Relaxed structures from a DFT study of interstitial H near the interface of Al2O3 on GaN(0001)

They can include metastable forms and reference structures, such as a clean host or a free molecule. Learned potentials proposed many of the starting structures, and made any amorphous part.

A periodic cell (Al52Ga75H5N75O79, net moment 1 μB), relaxed in r2SCAN:
286
Lattice="11.4785 0 0 -0.4415 11.47 0 -0.3313 -0.3754 23.6772" pbc="T T T"
N 7.862 5.495 0.026
N 0.793 10.086 0.019
N 8.749 2.462 0.075
N 2.527 4.006 0.071
N 10.954 4.791 0.107
N 6.96 8.549 0.137
N 6.53 0.16 0.196
N 0.339 1.69 0.171
N 4.747 6.261 0.157
N 1.681 7.064 0.236
N 3.901 9.361 0.176
N 9.169 10.873 0.247
N 10.043 7.833 0.278
Ga 8.316 0.71 0.703
Ga 5.153 1.48 0.659
Ga 2.161 2.196 0.691
Ga 10.483 3.015 0.743
Ga 7.358 3.739 0.654
Ga 4.314 4.465 0.743
Ga 2.542 10.625 0.731
Ga 1.226 5.245 0.788
Ga 9.575 6.004 0.791
Ga 6.552 6.744 0.76
Ga 3.477 7.568 0.805
Ga 0.341 8.358 0.82
Ga 5.662 9.816 0.808
Ga 10.975 11.341 0.769
Ga 8.678 9.075 0.861
H 7.441 1.515 2.468
N 8.163 0.803 2.685
N 5.188 1.431 2.663
N 2.111 2.207 2.662
N 10.534 2.997 2.701
N 7.407 3.72 2.673
N 4.311 4.486 2.706
N 1.233 5.273 2.73
N 9.606 6.026 2.743
N 6.524 6.785 2.721
N 3.426 7.554 2.742
N 5.622 9.818 2.748
N 2.527 10.626 2.698
N 10.927 11.397 2.719
N 0.342 8.341 2.757
N 8.698 9.117 2.789
Ga 3.415 0.941 3.342
Ga 5.634 3.22 3.346
Ga 6.381 0.091 3.432
Ga 0.364 1.712 3.361
Ga 8.818 2.608 3.434
Ga 2.549 3.982 3.359
Ga 10.959 4.781 3.386
Ga 7.833 5.51 3.36
Ga 4.755 6.271 3.357
Ga 1.664 7.05 3.391
Ga 10.052 7.809 3.386
Ga 6.942 8.554 3.409
Ga 3.834 9.337 3.372
Ga 0.787 10.118 3.397
Ga 9.222 10.846 3.418
N 6.504 0.172 5.337
N 3.418 0.937 5.3
N 0.342 1.699 5.315
N 8.745 2.478 5.345
N 5.64 3.223 5.3
N 2.535 3.986 5.316
N 10.938 4.755 5.337
N 7.843 5.518 5.31
N 4.752 6.29 5.309
N 1.653 7.048 5.337
N 10.049 7.817 5.332
N 6.956 8.587 5.346
N 3.855 9.356 5.321
N 0.769 10.113 5.338
N 9.164 10.897 5.33
Ga 4.307 4.502 5.934
Ga 11.386 -0.073 6
Ga 8.274 0.69 5.976
Ga 5.169 1.454 5.966
Ga 2.101 2.206 5.98
Ga 10.521 2.974 6.005
Ga 7.395 3.748 5.97
Ga 1.221 5.266 5.993
Ga 9.604 6.029 5.971
Ga 6.52 6.792 5.958
Ga 3.421 7.564 5.957
Ga 0.335 8.325 5.99
Ga 8.73 9.091 5.982
Ga 5.618 9.852 5.985
Ga 2.533 10.63 5.979
N -0.087 -0.092 7.949
N 8.282 0.673 7.918
N 5.166 1.452 7.905
N 2.089 2.201 7.938
N 7.407 3.742 7.912
N 4.307 4.512 7.875
N 9.6 6.025 7.918
N 6.533 6.815 7.899
N 3.417 7.574 7.903
N 0.338 8.316 7.941
N 8.756 9.097 7.925
N 5.621 9.881 7.921
N 2.523 10.63 7.925
N 10.513 2.956 7.953
N 1.21 5.262 7.961
Ga 5.626 3.236 8.517
Ga 2.563 3.98 8.549
Ga 4.759 6.302 8.495
Ga 6.97 8.616 8.526
Ga 3.85 9.362 8.55
Ga 6.501 0.205 8.569
Ga 3.413 0.931 8.592
Ga 0.344 1.671 8.639
Ga 8.73 2.455 8.553
Ga 10.899 4.755 8.589
Ga 7.836 5.532 8.566
Ga 1.668 7.058 8.581
Ga 10.058 7.791 8.59
Ga 0.78 10.085 8.617
Ga 9.185 10.883 8.587
N 5.625 3.255 10.441
N 4.773 6.324 10.416
N 6.478 0.253 10.514
N 3.393 0.926 10.546
N 8.733 2.452 10.489
N 2.595 3.976 10.509
N 7.808 5.535 10.527
N 10.062 7.756 10.544
N 6.983 8.667 10.455
N 3.845 9.376 10.488
N 9.209 10.889 10.531
N 0.339 1.636 10.633
N 10.869 4.746 10.562
N 1.69 7.031 10.565
N 0.793 10.022 10.581
Ga 1.219 5.217 11.007
Ga 10.47 2.93 11.147
Ga 7.387 3.722 11.056
Ga 4.37 4.561 11.074
Ga 6.503 6.87 11.075
Ga 3.481 7.588 11.094
Ga 8.767 9.112 11.096
Ga 5.625 9.924 11.065
Ga 8.272 0.67 11.187
Ga 5.135 1.525 11.181
Ga 2.116 2.214 11.206
Ga 2.53 10.613 11.211
Ga 9.529 6.022 11.28
Ga 0.333 8.239 11.256
Ga -0.517 11.273 11.302
H 8.303 0.613 12.72
O 1.104 5.03 12.84
O 6.575 7.387 12.839
O 7.313 3.371 12.881
O 4.773 4.788 12.916
O 3.872 7.51 12.896
O 9.068 8.967 12.927
O 5.333 9.997 12.882
O 4.77 1.952 12.957
O 1.83 2.453 13.046
O 10.393 3.005 13.088
O 9.024 6.135 13.139
O -0.254 10.71 13.097
O 2.554 10.84 13.096
O 0.218 7.858 13.169
Al 5.601 3.321 13.746
Al 8.133 7.676 13.663
Al 0.511 3.589 13.791
Al 5.288 8.382 13.807
Al 8.728 2.906 13.886
Al 4.02 6.067 13.923
Al 0.834 6.382 13.936
Al 4.164 10.893 13.939
Al 10.566 9.204 14.069
Al 1.13 11.146 14.301
Al 2.853 2.406 14.514
O 8.651 1.337 14.757
O -0.295 5.24 14.828
O 2.419 6.203 14.767
Al 9.335 5.739 14.912
O 6.961 8.623 14.857
O 5.532 0.47 15.009
O 4.114 3.617 14.993
O 4.243 9.421 14.974
O 5.076 6.858 15.066
O 9.646 7.627 15.105
O 0.415 0.793 15.166
O 3.041 0.754 15.223
O 6.642 2.982 15.231
O 8.973 4.019 15.187
O 0.715 9.637 15.233
O 9.44 10.246 15.22
Al 10.143 0.502 15.364
O 1.362 3.152 15.361
Al 7.019 1.178 15.589
O 7.525 5.945 15.655
Al 7.956 9.643 15.943
Al 6.496 7.319 16.125
Al 7.458 4.224 16.289
Al 4.495 0.844 16.494
Al 2.413 6.492 16.514
Al 0.627 1.973 16.626
Al -0.166 5.06 16.628
O 7.25 11.097 16.559
Al 4.343 3.97 16.721
Al 4.064 9.159 16.662
O 10.329 1.427 16.846
O 0.743 6.482 16.923
O 2.579 8.217 16.852
Al 0.978 9.118 16.888
O 9.725 5.829 16.963
Al 9.62 7.615 17.015
O 7.969 8.277 17.088
O 6.141 1.444 17.206
O 3.812 2.374 17.273
O 5.325 8.059 17.348
O 5.92 4.53 17.367
O 3.232 5.219 17.416
O 10.771 8.903 17.431
O -0.03 3.547 17.504
O 3.974 10.757 17.456
O 8.5 3.821 17.774
Al 9.566 2.465 18.018
Al 7.143 0.376 18.076
O 1.51 1.399 18.114
O 1.562 9.867 18.47
Al 9.058 5.364 18.692
O 8.491 1.196 18.755
Al 3.291 2.322 18.957
O 9.698 7.231 19.005
Al 5.069 7.677 19.059
Al 10.268 9.298 19.113
Al 1.529 -0.017 19.203
Al 5.889 4.64 19.191
O 5.905 10.799 19.247
O 2.129 3.68 19.338
O -0.631 11.018 19.301
Al 0.307 3.469 19.38
O 10.706 4.962 19.447
Al 2.927 5.32 19.367
O 4.647 6.013 19.422
O 3.749 8.817 19.42
O 8.68 10.124 19.355
Al 4.089 10.658 19.351
O 10.562 2.198 19.502
O 1.681 6.644 19.458
O 3.395 0.609 19.597
Al 1.947 8.448 19.638
Al 9.862 0.503 19.662
O 4.801 3.274 19.662
O 7.53 5.214 19.698
Al -0.188 6.669 19.803
O 6.499 8.09 19.928
Al 7.108 9.684 19.851
O 0.123 8.505 20.064
O 1.579 -0.279 21.129
O 6.732 2.09 21.326
O 0.536 3.62 21.304
O 3.042 5.133 21.294
O 3.98 10.624 21.319
O 9.323 0.627 21.397
O 3.404 2.287 21.547
Al 5.236 2.939 21.538
O 5.804 4.769 21.524
O 10.795 6.322 21.548
O 2.042 8.65 21.46
O 8.965 3.865 21.56
Al 7.6 5.132 21.635
O 7.24 9.754 21.623
Al 3.164 0.459 21.664
O 8.023 6.919 21.717
O 4.829 7.641 21.734
O 10.033 9.251 21.716
Al 0.48 9.587 21.748
Al 8.354 2.143 21.859
Al 2.234 3.642 21.86
Al 10.611 4.524 21.9
Al 6.63 8.064 21.873
Al 4.475 5.894 21.971
Al 3.665 9.003 21.998
Al 9.632 7.519 22.128
Al 8.776 10.463 22.097
H -0.008 1.297 22.826
H 6.186 -0.259 22.85
H 1.344 6.716 22.892
N 3.092 0.509 23.64
N 5.263 2.859 23.643

A periodic cell (Al52Ga75H5N75O79, net moment 1 μB), relaxed in r2SCAN:
286
Lattice="11.4785 0 0 -0.4415 11.47 0 -0.3313 -0.3754 23.6772" pbc="T T T"
N 8.784 2.438 0.031
N 0.785 10.082 0.027
N 2.508 4.009 0.085
N 10.95 4.791 0.125
N 6.962 8.542 0.141
N 6.538 0.182 0.225
N 0.328 1.69 0.192
N 4.74 6.266 0.161
N 1.683 7.064 0.25
N 3.905 9.372 0.187
N 10.032 7.818 0.284
N 9.152 10.889 0.276
Ga 5.133 1.466 0.671
Ga 2.149 2.194 0.711
Ga 2.533 10.623 0.745
Ga 8.303 0.738 0.842
Ga 10.479 3.018 0.779
Ga 4.285 4.484 0.762
Ga 1.218 5.252 0.816
Ga 9.558 5.985 0.798
Ga 6.548 6.731 0.764
Ga 3.478 7.582 0.823
Ga 0.334 8.353 0.833
Ga 5.671 9.825 0.829
Ga 10.965 11.336 0.8
Ga 8.681 9.079 0.885
H 7.523 3.796 1.94
N 5.188 1.452 2.656
N 2.116 2.206 2.676
N 10.503 2.975 2.727
N 4.31 4.493 2.715
N 9.605 6.017 2.75
N 6.537 6.785 2.727
N 2.541 10.625 2.706
N 10.955 11.377 2.74
N 8.294 0.704 2.771
N 1.224 5.269 2.751
N 3.441 7.566 2.757
N 0.355 8.333 2.765
N 8.723 9.092 2.805
N 5.652 9.863 2.761
N 7.422 3.74 2.948
Ga 6.512 0.192 3.375
Ga 3.431 0.935 3.351
Ga 0.363 1.696 3.37
Ga 5.593 3.205 3.386
Ga 2.543 3.981 3.374
Ga 10.941 4.755 3.404
Ga 4.766 6.279 3.372
Ga 1.675 7.05 3.404
Ga 10.065 7.809 3.396
Ga 6.955 8.577 3.411
Ga 3.871 9.362 3.379
Ga 0.797 10.114 3.408
Ga 9.183 10.881 3.404
Ga 8.786 2.439 3.46
Ga 7.861 5.575 3.454
N 6.524 0.186 5.322
N 3.43 0.936 5.308
N 0.352 1.694 5.326
N 5.641 3.223 5.327
N 2.543 3.985 5.328
N 4.764 6.291 5.322
N 1.667 7.044 5.348
N 10.066 7.807 5.345
N 3.87 9.358 5.328
N 0.787 10.107 5.35
N 8.755 2.46 5.385
N 10.943 4.749 5.354
N 7.855 5.533 5.374
N 6.968 8.589 5.352
N 9.186 10.88 5.351
Ga -0.085 -0.084 6.003
Ga 8.291 0.668 5.995
Ga 5.188 1.442 5.972
Ga 2.11 2.2 5.986
Ga 10.526 2.964 6.015
Ga 7.411 3.738 5.983
Ga 4.313 4.504 5.951
Ga 1.228 5.263 6.001
Ga 9.626 6.031 6.002
Ga 6.525 6.808 5.985
Ga 3.434 7.57 5.962
Ga 0.348 8.324 5.997
Ga 8.749 9.091 5.985
Ga 5.636 9.873 5.969
Ga 2.547 10.629 5.983
N 8.293 0.665 7.94
N 5.177 1.449 7.914
N 2.1 2.199 7.945
N 7.416 3.739 7.926
N 4.314 4.513 7.89
N 9.614 6.023 7.943
N 6.539 6.819 7.92
N 3.427 7.575 7.91
N 8.767 9.091 7.934
N 5.633 9.884 7.917
N 2.535 10.63 7.932
N -0.073 -0.095 7.959
N 10.525 2.952 7.967
N 1.22 5.26 7.971
N 0.349 8.314 7.95
Ga 5.635 3.233 8.522
Ga 4.766 6.303 8.505
Ga 6.98 8.621 8.529
Ga 3.864 9.364 8.549
Ga 6.512 0.202 8.576
Ga 3.424 0.93 8.596
Ga 0.355 1.667 8.644
Ga 8.741 2.45 8.559
Ga 2.571 3.977 8.555
Ga 10.911 4.749 8.599
Ga 7.845 5.53 8.573
Ga 1.678 7.057 8.585
Ga 10.069 7.792 8.6
Ga 0.793 10.084 8.621
Ga 9.198 10.878 8.593
N 5.633 3.254 10.448
N 4.78 6.323 10.424
N 6.488 0.251 10.523
N 8.742 2.452 10.497
N 2.603 3.973 10.517
N 7.815 5.534 10.534
N 6.991 8.667 10.46
N 3.855 9.376 10.491
N 9.219 10.888 10.539
N 3.401 0.926 10.552
N 0.349 1.634 10.64
N 10.878 4.744 10.572
N 1.698 7.03 10.571
N 10.072 7.756 10.553
N 0.803 10.021 10.587
Ga 1.228 5.216 11.009
Ga 10.479 2.927 11.148
Ga 7.395 3.72 11.059
Ga 4.377 4.559 11.075
Ga 6.511 6.869 11.075
Ga 3.488 7.589 11.095
Ga 8.775 9.112 11.098
Ga 5.635 9.922 11.066
Ga 8.282 0.669 11.191
Ga 5.145 1.522 11.182
Ga 2.125 2.212 11.214
Ga 2.539 10.613 11.212
Ga 9.537 6.021 11.279
Ga 0.342 8.24 11.257
Ga -0.509 11.273 11.304
H 8.316 0.62 12.727
O 1.112 5.026 12.843
O 6.578 7.382 12.842
O 7.319 3.369 12.886
O 4.78 4.787 12.918
O 3.876 7.508 12.899
O 9.071 8.968 12.93
O 5.343 9.992 12.884
O 4.782 1.943 12.96
O 1.831 2.451 13.059
O 10.4 3.001 13.091
O 9.027 6.133 13.139
O -0.25 10.714 13.103
O 2.56 10.845 13.1
O 0.224 7.861 13.173
Al 5.604 3.319 13.74
Al 8.137 7.675 13.66
Al 0.512 3.59 13.792
Al 5.292 8.377 13.806
Al 8.736 2.9 13.881
Al 4.022 6.063 13.922
Al 0.838 6.381 13.931
Al 4.173 10.887 13.931
Al 10.57 9.205 14.064
Al 1.133 11.154 14.301
Al 2.845 2.41 14.53
O 8.655 1.34 14.771
O -0.294 5.239 14.823
O 2.419 6.203 14.766
Al 9.338 5.736 14.905
O 6.961 8.62 14.857
O 5.531 0.465 15.01
O 4.108 3.619 14.988
O 4.244 9.416 14.971
O 5.076 6.853 15.07
O 9.651 7.624 15.1
O 0.406 0.797 15.171
O 3.03 0.759 15.236
O 6.635 2.981 15.233
O 8.976 4.014 15.185
O 0.721 9.647 15.235
O 9.441 10.238 15.223
Al 10.137 0.492 15.375
O 1.351 3.158 15.377
Al 7.015 1.181 15.587
O 7.528 5.941 15.652
Al 7.954 9.639 15.943
Al 6.498 7.316 16.122
Al 7.46 4.222 16.281
Al 4.494 0.839 16.491
Al 2.413 6.485 16.511
Al 0.615 1.961 16.629
Al -0.167 5.04 16.619
O 7.253 11.095 16.56
Al 4.344 3.969 16.712
Al 4.064 9.153 16.656
O 2.576 8.212 16.849
O 10.325 1.375 16.885
O 0.753 6.443 16.943
Al 0.988 9.129 16.886
O 9.729 5.828 16.95
Al 9.627 7.615 16.996
O 7.974 8.271 17.083
O 6.139 1.442 17.205
O 3.811 2.374 17.262
O 5.329 8.062 17.347
O 5.919 4.53 17.357
O 3.239 5.216 17.41
O 10.786 8.891 17.422
O -0.079 3.518 17.499
O 3.979 10.752 17.453
O 8.5 3.822 17.768
Al 9.575 2.473 18.015
Al 7.144 0.374 18.07
O 1.517 1.409 18.128
O 1.569 9.867 18.468
Al 9.07 5.374 18.664
O 8.468 1.22 18.777
Al 3.219 2.3 18.917
O 9.701 7.24 18.996
Al 5.065 7.685 19.057
Al 10.262 9.282 19.099
Al 1.528 -0.027 19.208
Al 5.877 4.657 19.169
O 2.109 3.695 19.306
O 8.673 10.126 19.312
Al 4.085 10.659 19.347
O 5.904 10.819 19.262
O -0.629 11.005 19.269
Al 0.291 3.479 19.387
O 10.714 4.978 19.42
Al 2.917 5.326 19.353
O 4.637 6.019 19.405
O 3.747 8.824 19.419
O 10.553 2.193 19.516
O 1.685 6.654 19.468
Al 9.862 0.475 19.619
O 3.386 0.601 19.584
O 4.81 3.26 19.644
Al 1.947 8.456 19.646
O 7.529 5.232 19.66
Al -0.185 6.677 19.796
O 6.492 8.101 19.929
Al 7.111 9.691 19.85
O 0.12 8.511 20.067
O 1.562 -0.278 21.125
O 0.532 3.641 21.301
O 3.052 5.115 21.288
O 3.973 10.64 21.321
O 9.338 0.6 21.359
O 3.351 2.287 21.503
O 6.796 2.339 21.515
Al 5.146 2.986 21.463
O 9.008 3.897 21.523
O 5.793 4.814 21.49
Al 7.614 5.175 21.542
O 10.8 6.336 21.545
O 2.041 8.664 21.466
O 7.24 9.768 21.621
Al 3.14 0.458 21.672
O 8.03 6.943 21.69
O 4.821 7.658 21.734
O 10.023 9.262 21.722
Al 8.495 2.142 21.791
Al 0.47 9.589 21.76
Al 2.215 3.65 21.883
Al 10.632 4.555 21.929
Al 6.626 8.078 21.883
Al 4.461 5.918 21.977
Al 3.662 9.021 22.013
Al 9.635 7.531 22.136
Al 8.767 10.47 22.139
H -0.016 1.294 22.847
H 6.239 -0.242 22.881
H 1.348 6.715 22.906
N 3.073 0.508 23.64
N 5.138 2.848 23.57
Ga 6.96 3.282 23.624
N 7.518 5.105 23.642

A periodic cell (Al52Ga75H5N75O79, charge -1), relaxed in r2SCAN:
286
Lattice="11.4785 0 0 -0.4415 11.47 0 -0.3313 -0.3754 23.6772" pbc="T T T"
N 8.847 2.477 0.028
N 7.857 5.457 0.045
N 0.792 10.099 0.043
N 6.519 0.064 0.124
N 2.513 4.011 0.082
N 10.965 4.807 0.132
N 0.375 1.684 0.2
N 4.745 6.28 0.173
N 6.969 8.526 0.152
N 3.887 9.355 0.197
N 1.68 7.068 0.261
N 10.041 7.838 0.299
N 9.13 10.917 0.307
Ga 5.284 1.506 0.668
Ga 2.194 2.188 0.708
Ga 7.344 3.628 0.685
Ga 4.305 4.478 0.73
Ga 2.553 10.648 0.747
Ga 8.2 0.82 0.842
Ga 10.511 3.012 0.752
Ga 1.225 5.251 0.812
Ga 9.56 5.997 0.807
Ga 6.569 6.721 0.775
Ga 3.476 7.576 0.828
Ga 0.339 8.367 0.837
Ga 5.666 9.795 0.818
Ga 10.947 11.347 0.803
Ga 8.679 9.105 0.887
H 6.929 2.015 1.345
N 5.145 1.433 2.701
N 2.108 2.207 2.682
N 10.504 2.978 2.717
N 7.413 3.789 2.733
N 4.315 4.489 2.704
N 6.532 6.8 2.739
N 2.537 10.622 2.715
N 10.96 11.377 2.75
N 8.308 0.678 2.804
N 1.233 5.267 2.754
N 9.621 6.027 2.761
N 3.439 7.564 2.766
N 0.358 8.334 2.774
N 8.727 9.091 2.815
N 5.649 9.862 2.76
Ga 5.657 3.21 3.325
Ga 6.51 0.202 3.359
Ga 3.418 0.935 3.357
Ga 0.349 1.704 3.356
Ga 8.718 2.491 3.361
Ga 2.558 3.976 3.357
Ga 10.941 4.75 3.385
Ga 7.85 5.528 3.385
Ga 4.77 6.27 3.354
Ga 1.675 7.048 3.398
Ga 10.063 7.809 3.39
Ga 6.956 8.579 3.403
Ga 3.873 9.364 3.369
Ga 0.797 10.116 3.403
Ga 9.184 10.886 3.399
N 6.517 0.184 5.322
N 3.415 0.935 5.323
N 0.346 1.696 5.323
N 8.743 2.474 5.334
N 5.643 3.228 5.301
N 2.543 3.985 5.324
N 10.944 4.751 5.347
N 7.854 5.533 5.341
N 4.761 6.291 5.315
N 1.665 7.044 5.35
N 10.066 7.81 5.347
N 3.867 9.358 5.328
N 6.967 8.593 5.353
N 0.786 10.106 5.353
N 9.191 10.879 5.358
Ga 5.185 1.45 5.944
Ga 7.408 3.743 5.946
Ga 4.318 4.5 5.926
Ga 11.393 -0.082 5.993
Ga 8.291 0.683 5.954
Ga 2.101 2.203 5.977
Ga 10.507 2.964 5.979
Ga 1.227 5.26 5.986
Ga 9.617 6.029 5.974
Ga 6.53 6.803 5.957
Ga 3.435 7.568 5.95
Ga 0.346 8.323 5.989
Ga 8.748 9.093 5.975
Ga 5.636 9.876 5.957
Ga 2.545 10.629 5.979
N 8.294 0.67 7.916
N 5.174 1.453 7.899
N 2.095 2.203 7.943
N 10.519 2.953 7.947
N 7.414 3.741 7.906
N 4.313 4.513 7.876
N 9.611 6.023 7.927
N 6.539 6.817 7.905
N 3.427 7.575 7.905
N 0.348 8.314 7.947
N 8.766 9.09 7.931
N 5.632 9.883 7.91
N 2.533 10.628 7.931
N -0.072 -0.094 7.955
N 1.218 5.26 7.964
Ga 8.736 2.453 8.54
Ga 5.635 3.236 8.503
Ga 2.572 3.979 8.545
Ga 4.768 6.301 8.491
Ga 6.978 8.62 8.517
Ga 3.865 9.365 8.541
Ga 6.512 0.205 8.551
Ga 3.423 0.933 8.583
Ga 0.349 1.671 8.632
Ga 10.906 4.748 8.581
Ga 7.843 5.529 8.556
Ga 1.677 7.057 8.575
Ga 10.067 7.789 8.589
Ga 0.791 10.085 8.615
Ga 9.194 10.882 8.575
N 5.63 3.258 10.433
N 4.78 6.322 10.417
N 6.488 0.252 10.501
N 3.398 0.928 10.542
N 8.738 2.454 10.482
N 2.6 3.977 10.509
N 7.814 5.535 10.523
N 10.07 7.755 10.545
N 6.989 8.669 10.45
N 3.853 9.378 10.484
N 9.218 10.888 10.525
N 0.345 1.638 10.633
N 10.875 4.744 10.559
N 1.697 7.031 10.564
N 0.803 10.021 10.582
Ga 1.223 5.218 11.005
Ga 10.472 2.929 11.144
Ga 7.39 3.721 11.051
Ga 4.375 4.558 11.073
Ga 6.511 6.872 11.069
Ga 3.489 7.59 11.086
Ga 8.773 9.112 11.091
Ga 5.633 9.927 11.06
Ga 8.279 0.67 11.175
Ga 5.149 1.523 11.166
Ga 2.123 2.215 11.209
Ga 2.539 10.616 11.21
Ga 9.534 6.021 11.277
Ga 0.34 8.24 11.255
Ga -0.512 11.273 11.297
H 8.307 0.606 12.709
O 1.095 5.032 12.836
O 6.583 7.388 12.834
O 4.801 1.929 12.943
O 7.31 3.376 12.876
O 4.758 4.776 12.923
O 3.881 7.516 12.888
O 9.073 8.967 12.921
O 5.34 10.006 12.877
O 1.835 2.461 13.049
O 10.388 3.006 13.083
O 9.032 6.133 13.136
O -0.25 10.709 13.091
O 2.557 10.847 13.096
O 0.225 7.858 13.166
Al 8.142 7.676 13.663
Al 5.596 3.306 13.75
Al 0.501 3.595 13.793
Al 5.297 8.39 13.806
Al 8.717 2.908 13.888
Al 4.025 6.076 13.916
Al 0.832 6.381 13.94
Al 4.17 10.905 13.937
Al 10.567 9.207 14.071
Al 1.128 11.151 14.306
Al 2.828 2.409 14.542
O 8.638 1.332 14.744
O -0.294 5.235 14.826
O 2.424 6.202 14.755
O 6.963 8.626 14.85
Al 9.335 5.739 14.92
O 5.518 0.483 15.021
O 4.117 3.584 15.01
O 4.252 9.428 14.968
O 5.08 6.865 15.058
O 9.645 7.631 15.098
O 0.402 0.799 15.155
O 3.025 0.757 15.233
O 6.647 2.982 15.23
O 8.971 4.02 15.185
O 0.708 9.639 15.231
O 9.435 10.251 15.213
Al 10.133 0.508 15.358
O 1.347 3.156 15.363
Al 7.012 1.178 15.597
O 7.521 5.944 15.648
Al 7.955 9.645 15.944
Al 6.498 7.323 16.126
Al 7.453 4.226 16.297
Al 4.484 0.852 16.518
Al 2.417 6.499 16.504
Al 0.611 1.972 16.633
Al -0.165 5.067 16.635
O 7.241 11.096 16.554
Al 4.339 3.961 16.742
Al 4.068 9.165 16.659
O 10.31 1.439 16.832
O 2.582 8.225 16.829
O 9.723 5.833 16.948
O 0.741 6.501 16.892
Al 0.976 9.114 16.889
Al 9.62 7.618 17.023
O 7.965 8.271 17.075
O 6.142 1.445 17.215
O 3.806 2.374 17.315
O 5.326 8.063 17.344
O 5.918 4.529 17.378
O 3.224 5.222 17.403
O 10.767 8.912 17.425
O -0.032 3.549 17.499
O 3.978 10.755 17.456
O 8.504 3.826 17.77
Al 9.562 2.467 18.023
Al 7.142 0.369 18.083
O 1.475 1.379 18.1
O 1.552 9.859 18.469
O 8.492 1.195 18.748
Al 9.06 5.369 18.694
Al 3.328 2.341 19.029
O 9.697 7.238 18.989
Al 5.065 7.688 19.062
Al 10.265 9.308 19.113
Al 1.53 -0.013 19.202
Al 5.896 4.667 19.22
O 2.127 3.692 19.325
O 8.67 10.121 19.307
O 5.904 10.794 19.256
O -0.633 11.019 19.31
Al 0.306 3.48 19.384
O 10.721 4.983 19.415
Al 2.92 5.332 19.373
O 4.633 6.025 19.402
O 3.737 8.818 19.409
Al 4.085 10.655 19.363
O 10.558 2.205 19.502
O 1.672 6.656 19.453
O 3.39 0.598 19.573
Al 9.858 0.497 19.665
O 4.814 3.294 19.682
O 7.542 5.234 19.69
Al 1.937 8.458 19.655
Al -0.197 6.68 19.812
O 6.495 8.091 19.931
Al 7.118 9.682 19.863
O 0.108 8.511 20.075
O 1.578 -0.275 21.136
O 6.763 2.155 21.312
O 0.532 3.65 21.302
O 3.045 5.139 21.3
O 3.961 10.621 21.314
O 9.316 0.618 21.382
O 3.35 2.282 21.481
O 8.988 3.898 21.542
O 5.812 4.825 21.491
O 2.031 8.657 21.472
Al 5.249 2.974 21.56
O 10.786 6.336 21.551
O 7.257 9.744 21.626
Al 3.156 0.462 21.7
Al 7.61 5.135 21.665
O 8.028 6.923 21.726
O 4.821 7.656 21.738
O 10.02 9.278 21.742
Al 0.467 9.605 21.775
Al 8.386 2.161 21.859
Al 2.226 3.649 21.876
Al 10.616 4.543 21.936
Al 6.633 8.064 21.894
Al 4.473 5.909 21.993
Al 3.654 9.011 22.026
Al 9.629 7.539 22.153
Al 8.753 10.497 22.172
H 5.767 11.08 22.786
H 0.015 1.284 22.856
H 1.348 6.719 22.918
N 5.2 2.923 23.539
N 3.13 0.523 23.659
